Relaxed structures from a DFT study of these cases:
- tricarbonyl(trimethylenemethane)ruthenium adsorbed on a full inhibitor layer of isopropanol (bound by iPrOH → C3H7O* + ½ H2; 3.8 per nm²) on bare Ru(0001)
- the reaction Ru(tmm)(CO)3 → C7H5O3Ru* + H* (by C-H scission; Ru(tmm)(CO)3 = tricarbonyl(trimethylenemethane)ruthenium) at a full inhibitor layer of isopropanol (bound by iPrOH → C3H7O* + ½ H2; 3.8 per nm²) on bare Ru(0001)
- the reaction Ru(tmm)(CO)3 → Ru(tmm)(CO)2* + CO* (Ru(tmm)(CO)3 = tricarbonyl(trimethylenemethane)ruthenium) at a full inhibitor layer of isopropanol (bound by iPrOH → C3H7O* + ½ H2; 3.8 per nm²) on bare Ru(0001)
- the reaction Ru(tmm)(CO)3 → Ru(tmm)(CO)3* (between the inhibitors; Ru(tmm)(CO)3 = tricarbonyl(trimethylenemethane)ruthenium) at a full inhibitor layer of isopropanol (bound by iPrOH → C3H7O* + ½ H2; 3.8 per nm²) on bare Ru(0001)
- tricarbonyl(trimethylenemethane)ruthenium adsorbed on a full inhibitor layer of isopropanol (bound by iPrOH → C3H7O* + ½ H2; 3.8 per nm²), less one molecule per cell, on bare Ru(0001)
- the reaction Ru(tmm)(CO)3 → Ru(tmm)(CO)2* + CO* (Ru(tmm)(CO)3 = tricarbonyl(trimethylenemethane)ruthenium) at a full inhibitor layer of isopropanol (bound by iPrOH → C3H7O* + ½ H2; 3.8 per nm²), less one molecule per cell, on bare Ru(0001)

They can include metastable forms and reference structures, such as a clean host or a free molecule. Learned potentials proposed many of the starting structures, and made any amorphous part.

A slab (C25H48O9Ru101), relaxed in r2SCAN+rVV10 with the first 50 atoms held:
183
Lattice="13.485 0 0 -6.7425 11.6784 0 0 0 30" pbc="T T F"
Ru 0 1.557 6
Ru 2.697 1.557 6
Ru 5.394 1.557 6
Ru 8.091 1.557 6
Ru 10.788 1.557 6
Ru -1.349 3.893 6
Ru 1.348 3.893 6
Ru 4.045 3.893 6
Ru 6.742 3.893 6
Ru 9.439 3.893 6
Ru -2.697 6.229 6
Ru 0 6.229 6
Ru 2.697 6.229 6
Ru 5.394 6.229 6
Ru 8.091 6.229 6
Ru -4.046 8.564 6
Ru -1.349 8.564 6
Ru 1.348 8.564 6
Ru 4.045 8.564 6
Ru 6.742 8.564 6
Ru -5.394 10.9 6
Ru -2.697 10.9 6
Ru 0 10.9 6
Ru 2.697 10.9 6
Ru 5.394 10.9 6
Ru 1.348 0.779 8.126
Ru 4.045 0.779 8.126
Ru 6.742 0.779 8.126
Ru 9.439 0.779 8.126
Ru 12.136 0.779 8.126
Ru 0 3.114 8.126
Ru 2.697 3.114 8.126
Ru 5.394 3.114 8.126
Ru 8.091 3.114 8.126
Ru 10.788 3.114 8.126
Ru -1.349 5.45 8.126
Ru 1.348 5.45 8.126
Ru 4.045 5.45 8.126
Ru 6.742 5.45 8.126
Ru 9.439 5.45 8.126
Ru -2.697 7.786 8.126
Ru 0 7.786 8.126
Ru 2.697 7.786 8.126
Ru 5.394 7.786 8.126
Ru 8.091 7.786 8.126
Ru -4.046 10.121 8.126
Ru -1.349 10.121 8.126
Ru 1.348 10.121 8.126
Ru 4.045 10.121 8.126
Ru 6.742 10.121 8.126
Ru 2.704 1.566 10.249
Ru 10.78 1.567 10.228
Ru 1.35 3.9 10.219
Ru 6.734 3.893 10.222
Ru -2.696 6.228 10.246
Ru 4.049 8.559 10.227
Ru -5.389 10.898 10.209
Ru -0.003 10.892 10.224
Ru 8.09 1.549 10.271
Ru 0.005 1.576 10.258
Ru 5.4 1.561 10.253
Ru -1.351 3.893 10.268
Ru 4.045 3.88 10.257
Ru 9.445 3.896 10.277
Ru 0.004 6.233 10.261
Ru 2.676 6.241 10.268
Ru 5.405 6.236 10.26
Ru 8.083 6.216 10.259
Ru -4.04 8.574 10.253
Ru -1.352 8.565 10.263
Ru 1.36 8.562 10.27
Ru 6.743 8.552 10.28
Ru -2.7 10.878 10.26
Ru 2.705 10.904 10.279
Ru 5.384 10.889 10.266
Ru 1.351 0.735 12.275
Ru 6.736 0.714 12.302
Ru 4.054 0.806 12.28
Ru 9.506 0.824 12.335
Ru 12.14 0.779 12.269
Ru 0.041 3.138 12.308
Ru 2.674 3.121 12.34
Ru 8.08 3.116 12.324
Ru 10.784 3.076 12.341
Ru -1.359 5.446 12.292
Ru 1.352 5.446 12.329
Ru 4.042 5.463 12.265
Ru 6.718 5.469 12.339
Ru 9.482 5.496 12.317
Ru 0.018 7.739 12.291
Ru -2.741 7.767 12.307
Ru 2.712 7.784 12.336
Ru 5.374 7.798 12.317
Ru 8.115 7.752 12.308
Ru -1.335 10.115 12.306
Ru 1.307 10.138 12.299
Ru 4.046 10.075 12.322
Ru 6.786 10.145 12.293
Ru -4.059 10.154 12.317
Ru 5.353 3.095 12.392
H 4.065 2.313 13.415
C 6.615 3.854 13.766
O -5.468 10.976 13.839
O 1.446 3.996 13.892
O 4.13 8.563 13.884
O -0.03 10.633 13.896
O -3.926 6.982 13.951
O 10.277 1.947 14.067
H 6.585 4.994 14.117
H 12.068 0.836 14.258
C 7.537 3.149 14.637
H -1.504 6.182 14.599
H 6.436 1.283 14.704
H -0.81 8.257 14.839
C 11.284 1.39 14.881
H 0.955 8.413 14.875
H -1.049 3.208 14.961
H 3.779 4.672 14.982
H 6.186 7.303 14.967
H 1.655 1.558 15.1
C 7.301 1.8 15.111
H 1.882 6.331 15.119
H -2.26 10.252 15.212
C -5.682 11.19 15.248
H 3.377 11.312 15.174
H 8.177 1.189 15.28
C 1.706 4.216 15.301
H 8.523 4.929 15.307
H -2.675 5.039 15.291
C -3.341 7.077 15.272
H -2.901 8.08 15.316
C 4.532 8.65 15.272
H 5.167 9.543 15.327
C -0.129 10.231 15.271
H 3.488 2.987 15.402
H 0.234 5.783 15.416
C -2.253 6.038 15.395
C 0.03 8.73 15.361
H 6.74 11.44 15.354
H 2.964 0.456 15.544
C 8.447 3.868 15.499
H 7.546 9.088 15.508
C 12.038 2.456 15.649
C 3.169 4.007 15.605
H 4.725 6.533 15.607
C 1.906 0.678 15.695
H 9.385 3.372 15.707
C 1.274 5.612 15.675
C 5.342 7.434 15.652
H 5.182 0.092 15.786
C 10.662 0.354 15.788
H 1.103 3.48 15.843
H 2.643 9.563 15.787
C -1.463 10.687 15.823
H 0.692 10.734 15.801
H -4.321 9.681 15.908
H 8.111 7.088 16.045
C -5.387 9.905 15.972
H -0.621 2.004 16.202
C 3.326 8.808 16.171
H 2.79 7.864 16.258
H 11.376 2.944 16.369
H -1.746 6.114 16.361
C 9.126 6.942 16.409
H 0.041 8.385 16.398
H 4.674 11.509 16.378
H 9.967 0.836 16.48
Ru 6.797 3.181 16.733
H 3.364 4.238 16.654
H 1.406 5.778 16.747
H 5.718 7.541 16.671
H 1.747 0.898 16.754
H 9.176 5.967 16.891
H -1.585 10.368 16.861
H -5.668 9.971 17.025
H -4.168 7.697 17.172
H 3.647 9.111 17.17
C 5.206 2.317 17.382
C 6.478 4.821 17.684
O 4.32 1.768 17.869
C 7.967 2.408 17.954
O 6.355 5.756 18.34
O 8.691 1.957 18.727

A slab (C25H48O9Ru101), relaxed in r2SCAN+rVV10 with the first 50 atoms held:
183
Lattice="13.485 0 0 -6.7425 11.6784 0 0 0 30" pbc="T T F"
Ru 0 1.557 6
Ru 2.697 1.557 6
Ru 5.394 1.557 6
Ru 8.091 1.557 6
Ru 10.788 1.557 6
Ru -1.349 3.893 6
Ru 1.348 3.893 6
Ru 4.045 3.893 6
Ru 6.742 3.893 6
Ru 9.439 3.893 6
Ru -2.697 6.229 6
Ru 0 6.229 6
Ru 2.697 6.229 6
Ru 5.394 6.229 6
Ru 8.091 6.229 6
Ru -4.046 8.564 6
Ru -1.349 8.564 6
Ru 1.348 8.564 6
Ru 4.045 8.564 6
Ru 6.742 8.564 6
Ru -5.394 10.9 6
Ru -2.697 10.9 6
Ru 0 10.9 6
Ru 2.697 10.9 6
Ru 5.394 10.9 6
Ru 1.348 0.779 8.126
Ru 4.045 0.779 8.126
Ru 6.742 0.779 8.126
Ru 9.439 0.779 8.126
Ru 12.136 0.779 8.126
Ru 0 3.114 8.126
Ru 2.697 3.114 8.126
Ru 5.394 3.114 8.126
Ru 8.091 3.114 8.126
Ru 10.788 3.114 8.126
Ru -1.349 5.45 8.126
Ru 1.348 5.45 8.126
Ru 4.045 5.45 8.126
Ru 6.742 5.45 8.126
Ru 9.439 5.45 8.126
Ru -2.697 7.786 8.126
Ru 0 7.786 8.126
Ru 2.697 7.786 8.126
Ru 5.394 7.786 8.126
Ru 8.091 7.786 8.126
Ru -4.046 10.121 8.126
Ru -1.349 10.121 8.126
Ru 1.348 10.121 8.126
Ru 4.045 10.121 8.126
Ru 6.742 10.121 8.126
Ru 2.701 1.564 10.249
Ru 10.783 1.56 10.212
Ru 1.353 3.903 10.216
Ru 6.736 3.893 10.218
Ru -2.694 6.229 10.245
Ru 4.051 8.554 10.223
Ru -5.388 10.897 10.213
Ru -0.004 10.891 10.227
Ru 0.005 1.566 10.261
Ru 5.398 1.561 10.254
Ru 8.086 1.55 10.277
Ru -1.353 3.89 10.275
Ru 4.047 3.879 10.259
Ru 9.444 3.894 10.287
Ru 0.003 6.231 10.261
Ru 2.673 6.242 10.272
Ru 5.408 6.235 10.265
Ru 8.087 6.213 10.257
Ru -4.036 8.576 10.252
Ru -1.352 8.569 10.264
Ru 1.361 8.561 10.269
Ru 6.743 8.554 10.28
Ru -2.698 10.88 10.264
Ru 2.701 10.9 10.27
Ru 5.395 10.898 10.266
Ru 1.34 0.733 12.283
Ru 6.742 0.719 12.3
Ru 4.049 0.811 12.283
Ru 9.487 0.783 12.313
Ru 12.09 0.813 12.28
Ru 0.046 3.14 12.304
Ru 2.679 3.12 12.337
Ru 8.091 3.11 12.335
Ru 10.801 3.091 12.329
Ru -1.354 5.444 12.293
Ru 1.347 5.448 12.332
Ru 4.041 5.465 12.271
Ru 6.732 5.472 12.341
Ru 9.491 5.493 12.318
Ru 0.021 7.736 12.29
Ru -2.737 7.769 12.307
Ru 2.713 7.791 12.332
Ru 5.382 7.798 12.315
Ru 8.116 7.755 12.302
Ru -1.334 10.114 12.316
Ru 1.302 10.133 12.301
Ru 4.048 10.062 12.305
Ru 6.785 10.149 12.3
Ru -4.056 10.153 12.321
Ru 5.358 3.1 12.39
H 4.056 2.34 13.43
C 6.639 3.862 13.755
O -5.422 10.944 13.84
O 10.842 1.453 13.897
O 1.522 4.013 13.898
O -3.89 6.962 13.945
O 4.149 8.585 13.883
O -0.013 10.592 13.92
H 6.67 5 14.123
C 7.541 3.066 14.585
H -1.433 6.174 14.629
H 6.217 1.351 14.65
H 3.157 5.916 14.723
H 4.053 4.37 14.845
H -0.861 8.22 14.822
H 0.914 8.29 14.789
H 11.986 0.133 14.929
H 6.362 7.684 14.924
H 1.742 1.512 15.066
C 7.126 1.769 15.079
H -0.517 2.402 15.083
C 11.353 0.993 15.174
H 8.732 4.73 15.229
H 7.899 1.059 15.325
C 1.929 4.253 15.262
H -2.591 4.993 15.276
C 3.255 4.976 15.285
C -3.321 7.017 15.273
C 0.021 8.636 15.321
C 4.526 8.735 15.273
H 4.996 9.725 15.348
C -0.074 10.144 15.281
H -2.189 10.334 15.253
C -5.521 11.135 15.266
C 8.523 3.692 15.445
C -2.206 6.007 15.395
H -2.905 8.025 15.362
H 3.11 0.466 15.452
H 0.739 6.016 15.483
H 7.831 9.021 15.523
H 6.909 11.346 15.466
H 2.86 11.499 15.508
H 5.095 6.684 15.636
C 5.54 7.678 15.646
C 2.053 0.649 15.656
H 9.395 3.102 15.696
H 2.04 3.274 15.734
C 12.199 2.082 15.791
H 2.564 9.419 15.824
H 0.785 10.591 15.798
H -0.1 4.519 15.915
H -4.056 9.693 15.863
C -1.365 10.628 15.909
H 5.36 0.033 16.024
C 0.851 5.042 15.964
H 8.11 6.859 15.953
C -5.127 9.864 15.964
C 10.246 0.498 16.073
H 11.583 2.946 16.051
H 2.836 7.693 16.1
C 3.295 8.682 16.147
H 3.539 5.219 16.312
H 0.058 8.259 16.346
H -1.725 6.093 16.373
C 9.115 6.814 16.37
H 9.647 1.309 16.484
Ru 6.728 3.277 16.616
H 5.935 7.87 16.645
H 1.935 0.875 16.718
H -0.799 1.723 16.701
H 9.228 5.853 16.869
H -1.511 10.176 16.893
H 3.933 11.624 16.913
H 1.115 5.193 17.014
H -5.373 9.916 17.027
C 4.935 2.774 17.074
H -4.29 7.592 17.13
H 3.561 8.889 17.186
O 3.888 2.48 17.448
C 6.585 4.94 17.565
C 7.603 2.328 17.963
O 6.513 5.864 18.245
O 8.109 1.747 18.818

A slab (C18H42O6Ru100), relaxed in r2SCAN+rVV10 with the first 50 atoms held:
166
Lattice="13.485 0 0 -6.7425 11.6784 0 0 0 25" pbc="T T F"
Ru 0 1.557 6
Ru 2.697 1.557 6
Ru 5.394 1.557 6
Ru 8.091 1.557 6
Ru 10.788 1.557 6
Ru -1.349 3.893 6
Ru 1.348 3.893 6
Ru 4.045 3.893 6
Ru 6.742 3.893 6
Ru 9.439 3.893 6
Ru -2.697 6.229 6
Ru 0 6.229 6
Ru 2.697 6.229 6
Ru 5.394 6.229 6
Ru 8.091 6.229 6
Ru -4.046 8.564 6
Ru -1.349 8.564 6
Ru 1.348 8.564 6
Ru 4.045 8.564 6
Ru 6.742 8.564 6
Ru -5.394 10.9 6
Ru -2.697 10.9 6
Ru 0 10.9 6
Ru 2.697 10.9 6
Ru 5.394 10.9 6
Ru 1.348 0.779 8.126
Ru 4.045 0.779 8.126
Ru 6.742 0.779 8.126
Ru 9.439 0.779 8.126
Ru 12.136 0.779 8.126
Ru 0 3.114 8.126
Ru 2.697 3.114 8.126
Ru 5.394 3.114 8.126
Ru 8.091 3.114 8.126
Ru 10.788 3.114 8.126
Ru -1.349 5.45 8.126
Ru 1.348 5.45 8.126
Ru 4.045 5.45 8.126
Ru 6.742 5.45 8.126
Ru 9.439 5.45 8.126
Ru -2.697 7.786 8.126
Ru 0 7.786 8.126
Ru 2.697 7.786 8.126
Ru 5.394 7.786 8.126
Ru 8.091 7.786 8.126
Ru -4.046 10.121 8.126
Ru -1.349 10.121 8.126
Ru 1.348 10.121 8.126
Ru 4.045 10.121 8.126
Ru 6.742 10.121 8.126
Ru 10.787 1.562 10.211
Ru 1.357 3.901 10.216
Ru -2.693 6.232 10.242
Ru 8.091 6.218 10.238
Ru 4.049 8.55 10.217
Ru -5.385 10.897 10.216
Ru -0.009 10.9 10.219
Ru 0.005 1.564 10.269
Ru 2.697 1.569 10.259
Ru 5.408 1.564 10.254
Ru 8.083 1.556 10.264
Ru -1.354 3.891 10.267
Ru 4.045 3.877 10.262
Ru 6.742 3.9 10.255
Ru 9.446 3.891 10.266
Ru 0.005 6.233 10.255
Ru 2.683 6.237 10.272
Ru 5.41 6.236 10.261
Ru -4.041 8.574 10.253
Ru -1.349 8.567 10.273
Ru 1.355 8.561 10.271
Ru 6.734 8.552 10.282
Ru -2.696 10.884 10.271
Ru 2.691 10.902 10.267
Ru 5.393 10.902 10.261
Ru 1.345 0.73 12.302
Ru 4.044 0.835 12.279
Ru 6.741 0.774 12.328
Ru 9.475 0.797 12.304
Ru 12.099 0.805 12.299
Ru 0.054 3.149 12.308
Ru 2.711 3.105 12.335
Ru 5.409 3.121 12.309
Ru 8.044 3.136 12.289
Ru 10.792 3.109 12.333
Ru 4.094 5.428 12.28
Ru 6.714 5.428 12.308
Ru -1.355 5.455 12.288
Ru 1.35 5.462 12.34
Ru 9.45 5.471 12.311
Ru 0.025 7.73 12.296
Ru 8.107 7.725 12.307
Ru -2.702 7.775 12.32
Ru 2.7 7.791 12.344
Ru 5.393 7.784 12.342
Ru -1.345 10.124 12.323
Ru 4.047 10.075 12.288
Ru 6.78 10.147 12.293
Ru -4.052 10.152 12.327
Ru 1.299 10.153 12.305
O 10.796 1.535 13.837
O 4.069 8.623 13.837
O 1.441 3.94 13.855
O 9.462 6.961 13.872
O -5.491 10.916 13.862
O -0.086 10.933 13.865
H 4.709 0.612 15.015
H 3.636 4.785 15.116
H -2.547 5.133 15.085
H 2.644 10.384 15.107
H 1.834 1.313 15.245
H 8.359 4.929 15.199
H -2.038 9.706 15.227
C 10.828 1.434 15.27
H 6.218 1.485 15.283
H -0.563 1.884 15.252
H 3.51 3.037 15.289
C 1.613 4.067 15.285
H 1.431 6.209 15.26
H -1.815 6.735 15.279
C 9.525 6.729 15.284
C 4.134 8.848 15.258
C -0.331 11.011 15.284
C -5.835 11.058 15.25
H 6.606 11.4 15.261
H 8.682 1.379 15.361
H 7.403 6.392 15.419
H 7.229 8.946 15.37
H 4.965 9.55 15.409
H 10.954 0.366 15.491
H -0.097 5.352 15.465
H 5.292 7.053 15.494
H 2.003 8.79 15.526
H -0.5 8.866 15.457
C 5.646 0.604 15.584
H 9.382 2.986 15.596
H -1.594 3.275 15.597
C 3.086 3.987 15.623
C -2.631 6.089 15.613
H 1.088 3.217 15.731
C 0.956 5.35 15.745
C 8.334 5.898 15.706
C 2.833 9.482 15.698
C -1.064 9.761 15.728
C 9.509 1.924 15.823
C 12.024 2.207 15.782
H -4.006 7.712 15.761
H 0.654 11.053 15.764
C 1.806 0.422 15.876
H 3.573 6.871 15.874
C 7.764 9.716 15.932
H 2.824 0.037 15.965
C 4.43 7.54 15.956
H -4.666 9.441 15.989
H 5.414 0.672 16.65
H 3.235 4.085 16.701
H -2.533 5.916 16.688
H 1.032 5.455 16.831
H 8.334 5.74 16.788
H 2.865 9.747 16.757
H -1.217 9.771 16.811
H 1.447 0.697 16.871
H 9.468 1.786 16.906
H 12.162 2.045 16.855
H 7.368 9.762 16.95
H 4.642 7.709 17.014

A slab (C22H41O8Ru101), relaxed in r2SCAN+rVV10 with the first 50 atoms held:
172
Lattice="13.485 0 0 -6.7425 11.6784 0 0 0 25" pbc="T T F"
Ru 0 1.557 6
Ru 2.697 1.557 6
Ru 5.394 1.557 6
Ru 8.091 1.557 6
Ru 10.788 1.557 6
Ru -1.349 3.893 6
Ru 1.348 3.893 6
Ru 4.045 3.893 6
Ru 6.742 3.893 6
Ru 9.439 3.893 6
Ru -2.697 6.229 6
Ru 0 6.229 6
Ru 2.697 6.229 6
Ru 5.394 6.229 6
Ru 8.091 6.229 6
Ru -4.046 8.564 6
Ru -1.349 8.564 6
Ru 1.348 8.564 6
Ru 4.045 8.564 6
Ru 6.742 8.564 6
Ru -5.394 10.9 6
Ru -2.697 10.9 6
Ru 0 10.9 6
Ru 2.697 10.9 6
Ru 5.394 10.9 6
Ru 1.348 0.779 8.126
Ru 4.045 0.779 8.126
Ru 6.742 0.779 8.126
Ru 9.439 0.779 8.126
Ru 12.136 0.779 8.126
Ru 0 3.114 8.126
Ru 2.697 3.114 8.126
Ru 5.394 3.114 8.126
Ru 8.091 3.114 8.126
Ru 10.788 3.114 8.126
Ru -1.349 5.45 8.126
Ru 1.348 5.45 8.126
Ru 4.045 5.45 8.126
Ru 6.742 5.45 8.126
Ru 9.439 5.45 8.126
Ru -2.697 7.786 8.126
Ru 0 7.786 8.126
Ru 2.697 7.786 8.126
Ru 5.394 7.786 8.126
Ru 8.091 7.786 8.126
Ru -4.046 10.121 8.126
Ru -1.349 10.121 8.126
Ru 1.348 10.121 8.126
Ru 4.045 10.121 8.126
Ru 6.742 10.121 8.126
Ru 10.79 1.561 10.215
Ru 1.362 3.88 10.232
Ru 4.036 3.88 10.241
Ru 6.745 3.901 10.242
Ru -2.693 6.229 10.192
Ru 4.047 8.556 10.221
Ru -5.39 10.908 10.234
Ru -0.009 10.901 10.22
Ru 0.009 1.552 10.274
Ru 2.68 1.569 10.26
Ru 5.4 1.559 10.258
Ru 8.077 1.558 10.254
Ru -1.37 3.913 10.269
Ru 9.45 3.908 10.267
Ru -0.028 6.236 10.256
Ru 2.711 6.244 10.259
Ru 5.397 6.228 10.282
Ru 8.107 6.222 10.259
Ru -4.04 8.556 10.266
Ru -1.36 8.559 10.268
Ru 1.351 8.559 10.269
Ru 6.74 8.556 10.264
Ru -2.696 10.883 10.262
Ru 2.693 10.892 10.27
Ru 5.39 10.895 10.271
Ru 1.337 0.759 12.33
Ru 4.041 0.8 12.274
Ru 6.747 0.762 12.311
Ru 9.474 0.794 12.278
Ru 12.078 0.797 12.3
Ru 0.014 3.135 12.3
Ru 2.731 3.142 12.339
Ru 5.435 3.103 12.291
Ru 8.053 3.1 12.271
Ru 10.773 3.063 12.307
Ru 4.048 5.359 12.33
Ru 1.325 5.493 12.261
Ru 6.733 5.462 12.299
Ru 0.03 7.79 12.295
Ru 2.705 7.792 12.329
Ru 5.415 7.78 12.327
Ru 8.047 7.77 12.293
Ru -4.076 10.135 12.299
Ru -1.312 10.148 12.307
Ru 1.307 10.14 12.302
Ru 4.05 10.064 12.307
Ru 6.791 10.159 12.304
Ru -1.28 5.409 12.398
Ru -2.697 7.833 12.436
Ru 9.402 5.421 12.452
O 4.095 8.468 13.839
O 10.683 1.507 13.887
O -0.14 11.044 13.899
O -5.637 11.065 13.921
C 0.007 4.757 14.043
O 3.224 4.209 14.064
H 0.138 3.638 14.23
H 1.047 5.184 14.191
C 8.767 5.341 14.256
C -2.974 8.309 14.295
H 4.731 1.061 14.539
H 5.656 3.027 14.528
Ru -2.689 6.21 14.627
H 8.376 1.987 15.002
O 7.888 5.101 15.02
H -0.06 7.308 15.048
H 2.439 11.223 15.029
H 6.214 11.63 15.003
H 4.668 6.193 15.067
O -3.229 9.167 15.076
H 4.177 10.927 15.086
H -2.606 11.147 15.096
H 1.215 1.673 15.249
H 3.314 2.493 15.156
C -0.801 5.283 15.17
H 6.062 7.266 15.204
C -6.235 11.324 15.209
C 4.849 0.267 15.292
C 10.384 1.307 15.286
H -1.972 3.509 15.317
C 3.66 3.526 15.251
H 2.365 7.017 15.334
C 4.126 8.234 15.271
H 2.047 8.753 15.348
C -0.477 11.42 15.254
C 5.166 3.523 15.392
H 6.852 9.229 15.417
H 6.962 0.542 15.524
H 5.585 4.522 15.462
C 3.37 11.519 15.52
H 9.448 3.236 15.632
C -0.739 6.645 15.581
C 5.05 7.082 15.569
C 9.212 2.178 15.685
C -1.835 4.493 15.742
C 2.71 7.976 15.73
H 4.514 9.149 15.724
H 11.288 1.599 15.838
H -0.885 9.396 15.842
C 1.229 0.787 15.89
C 7.261 10.044 16.016
H 2.265 0.513 16.093
C -3.567 6.642 16.225
H 0.757 9.948 16.244
C -0.29 10.241 16.184
H 4.629 0.709 16.267
H 5.476 2.958 16.275
H 1.881 4.127 16.316
H -5.207 9.776 16.303
C 2.964 4.142 16.456
H 3.28 5.173 16.613
H -0.894 6.888 16.626
H 5.096 6.895 16.645
H 3.299 11.302 16.59
H 8.892 1.943 16.704
H 0.74 1.03 16.837
H -2.066 4.591 16.796
H 2.646 7.953 16.821
H 6.655 10.156 16.919
O 9.374 6.907 17.201
H -0.628 10.508 17.188
H 3.199 3.569 17.357

A slab (C22H41O8Ru101), relaxed in r2SCAN+rVV10 with the first 50 atoms held:
172
Lattice="13.485 0 0 -6.7425 11.6784 0 0 0 25" pbc="T T F"
Ru 0 1.557 6
Ru 2.697 1.557 6
Ru 5.394 1.557 6
Ru 8.091 1.557 6
Ru 10.788 1.557 6
Ru -1.349 3.893 6
Ru 1.348 3.893 6
Ru 4.045 3.893 6
Ru 6.742 3.893 6
Ru 9.439 3.893 6
Ru -2.697 6.229 6
Ru 0 6.229 6
Ru 2.697 6.229 6
Ru 5.394 6.229 6
Ru 8.091 6.229 6
Ru -4.046 8.564 6
Ru -1.349 8.564 6
Ru 1.348 8.564 6
Ru 4.045 8.564 6
Ru 6.742 8.564 6
Ru -5.394 10.9 6
Ru -2.697 10.9 6
Ru 0 10.9 6
Ru 2.697 10.9 6
Ru 5.394 10.9 6
Ru 1.348 0.779 8.126
Ru 4.045 0.779 8.126
Ru 6.742 0.779 8.126
Ru 9.439 0.779 8.126
Ru 12.136 0.779 8.126
Ru 0 3.114 8.126
Ru 2.697 3.114 8.126
Ru 5.394 3.114 8.126
Ru 8.091 3.114 8.126
Ru 10.788 3.114 8.126
Ru -1.349 5.45 8.126
Ru 1.348 5.45 8.126
Ru 4.045 5.45 8.126
Ru 6.742 5.45 8.126
Ru 9.439 5.45 8.126
Ru -2.697 7.786 8.126
Ru 0 7.786 8.126
Ru 2.697 7.786 8.126
Ru 5.394 7.786 8.126
Ru 8.091 7.786 8.126
Ru -4.046 10.121 8.126
Ru -1.349 10.121 8.126
Ru 1.348 10.121 8.126
Ru 4.045 10.121 8.126
Ru 6.742 10.121 8.126
Ru 10.79 1.556 10.227
Ru 4.041 3.884 10.217
Ru -2.692 6.222 10.169
Ru 4.055 8.561 10.219
Ru -2.703 10.895 10.234
Ru 0.003 10.901 10.238
Ru 8.086 1.545 10.269
Ru -0.003 1.552 10.282
Ru 2.686 1.563 10.291
Ru 5.404 1.566 10.254
Ru -1.367 3.912 10.283
Ru 1.357 3.883 10.251
Ru 6.746 3.887 10.263
Ru 9.449 3.897 10.258
Ru -0.022 6.226 10.256
Ru 2.706 6.239 10.274
Ru 5.396 6.227 10.286
Ru 8.113 6.221 10.262
Ru -4.041 8.556 10.255
Ru -1.335 8.558 10.252
Ru 1.351 8.551 10.252
Ru 6.751 8.551 10.264
Ru -5.378 10.903 10.257
Ru 2.7 10.902 10.255
Ru 5.386 10.908 10.263
Ru 4.075 0.738 12.298
Ru 6.714 0.75 12.323
Ru 1.335 0.767 12.331
Ru 9.457 0.771 12.301
Ru 10.769 3.049 12.313
Ru 2.727 3.119 12.322
Ru 5.383 3.133 12.316
Ru 8.056 3.093 12.279
Ru 0.023 3.151 12.311
Ru 4.042 5.397 12.304
Ru 1.323 5.489 12.298
Ru 6.757 5.468 12.328
Ru -2.641 7.792 12.328
Ru 0.045 7.826 12.292
Ru 2.709 7.799 12.334
Ru 5.395 7.796 12.319
Ru 8.053 7.806 12.293
Ru -4.04 10.098 12.328
Ru -1.308 10.147 12.287
Ru 1.346 10.114 12.275
Ru 4.029 10.065 12.3
Ru 6.779 10.145 12.299
Ru 12.139 0.768 12.38
Ru -1.317 5.438 12.427
Ru 9.456 5.397 12.391
O 4.084 8.545 13.845
O 10.479 1.595 13.949
O 4.05 3.797 13.861
O -1.358 11.635 13.882
O 6.751 11.62 13.873
C -0.077 4.843 14.065
C 8.648 5.674 14.114
C -3.255 8.39 14.075
H 0.963 5.296 14.211
H 0.047 3.739 14.275
O -3.674 9.443 14.522
O 7.569 5.547 14.648
Ru -2.88 6.436 14.639
H 8.072 2.318 14.754
H -0.184 7.449 15.015
H 1.84 11.628 15.029
C -0.938 5.421 15.123
H 0.389 10.167 15.091
H 3.825 2.302 15.196
H 6.16 3.184 15.235
C 4.027 3.373 15.246
H 4.709 6.371 15.159
H 3.415 0.346 15.316
C 9.98 1.54 15.299
H 9.193 3.566 15.345
H 11.294 3.693 15.304
H 6.081 7.466 15.274
C 4.146 8.424 15.287
H 3.485 11.071 15.307
C -1.21 11.594 15.322
C 6.516 11.602 15.294
H -0.379 2.067 15.444
H 2.319 7.31 15.419
H 7.028 9.513 15.359
H 5.434 11.477 15.413
C 8.861 2.541 15.489
H 1.935 3.8 15.528
C -0.873 6.786 15.536
H 2.099 9.059 15.51
H -1.172 9.465 15.525
C 9.493 0.14 15.604
H 6.158 0.781 15.571
C 5.069 7.285 15.637
H 1.258 1.424 15.679
C -2.005 4.679 15.707
H 4.569 9.367 15.653
C -0.505 10.311 15.699
C 2.743 8.236 15.818
C 0.197 1.251 15.883
C 5.381 3.596 15.878
C 7.233 10.428 15.921
H -5.175 10.582 15.923
C 4.18 0.03 16.029
H 10.827 1.787 15.954
C 2.894 4.055 15.98
H 5.597 4.652 16.027
H 3.015 5.14 15.967
C -3.779 6.944 16.216
H -2.878 10.748 16.434
H 8.424 2.451 16.487
H -1.011 7.007 16.589
H 9.275 0.028 16.669
H 5.107 7.133 16.719
H 4.223 0.756 16.843
H 5.422 3.092 16.848
H -2.205 4.802 16.766
H -0.22 10.323 16.756
H 2.75 8.183 16.91
H 0.04 1.257 16.965
H 2.878 3.725 17.022
H 6.893 10.29 16.951
O 9.111 7.284 17.137
